Relaxed point defects in Zr3Sn (Pm-3n)

Each is one defect in a periodic cell, named by the atoms that it adds and removes. Nearby atoms may have rearranged, and its site needn't be the most stable one. Unless it was free, the lattice is the bulk crystal's, which may come from another functional.

One interstitial O atom (OSn16Zr48, net moment 14.4 μB), relaxed in r2SCAN with the lattice free:
65
Lattice="11.3201 0 0 0 11.2705 0 0 0 11.3201" pbc="T T T"
Zr 5.658 2.862 1.326
Zr 11.318 2.846 1.394
Zr 5.658 8.48 1.422
Zr 11.318 8.462 1.408
Zr 1.359 0.037 2.825
Zr 9.956 0.037 2.825
O 5.658 1.415 2.825
Sn 2.75 2.867 2.825
Sn 8.566 2.867 2.825
Zr 4.255 5.619 2.825
Zr 7.061 5.619 2.825
Zr 1.416 5.658 2.825
Zr 9.899 5.658 2.825
Sn 2.823 8.447 2.825
Sn 8.493 8.447 2.825
Zr 4.159 11.237 2.825
Zr 7.156 11.237 2.825
Zr 5.658 8.48 4.228
Zr 11.318 8.462 4.242
Zr 11.318 2.846 4.256
Zr 5.658 2.862 4.323
Sn 11.318 0.014 5.663
Zr 2.823 1.415 5.66
Zr 8.493 1.415 5.66
Zr 2.829 4.228 5.658
Zr 8.487 4.228 5.658
Sn 11.318 5.645 5.654
Sn 5.658 5.652 5.66
Zr 2.827 7.05 5.655
Zr 8.489 7.05 5.655
Zr 2.824 9.872 5.654
Zr 8.491 9.872 5.654
Sn 5.658 11.233 5.733
Zr 5.658 2.792 7.123
Zr 11.318 2.829 7.085
Zr 5.658 8.441 7.066
Zr 11.318 8.455 7.068
Zr 1.398 0 8.485
Zr 9.918 0 8.485
Sn 2.82 2.815 8.485
Sn 8.496 2.815 8.485
Zr 1.415 5.645 8.485
Zr 4.241 5.638 8.485
Zr 7.075 5.638 8.485
Zr 9.901 5.645 8.485
Sn 2.829 8.454 8.485
Sn 8.487 8.454 8.485
Zr 4.227 11.253 8.485
Zr 7.089 11.253 8.485
Zr 5.658 2.792 9.847
Zr 11.318 2.829 9.885
Zr 5.658 8.441 9.903
Zr 11.318 8.455 9.902
Sn 5.658 11.233 11.237
Sn 11.318 0.014 11.307
Zr 2.823 1.415 11.31
Zr 8.493 1.415 11.31
Zr 2.829 4.228 11.311
Zr 8.487 4.228 11.311
Sn 11.318 5.645 11.316
Sn 5.658 5.652 11.31
Zr 2.827 7.05 11.314
Zr 8.489 7.05 11.314
Zr 2.824 9.872 11.316
Zr 8.491 9.872 11.316
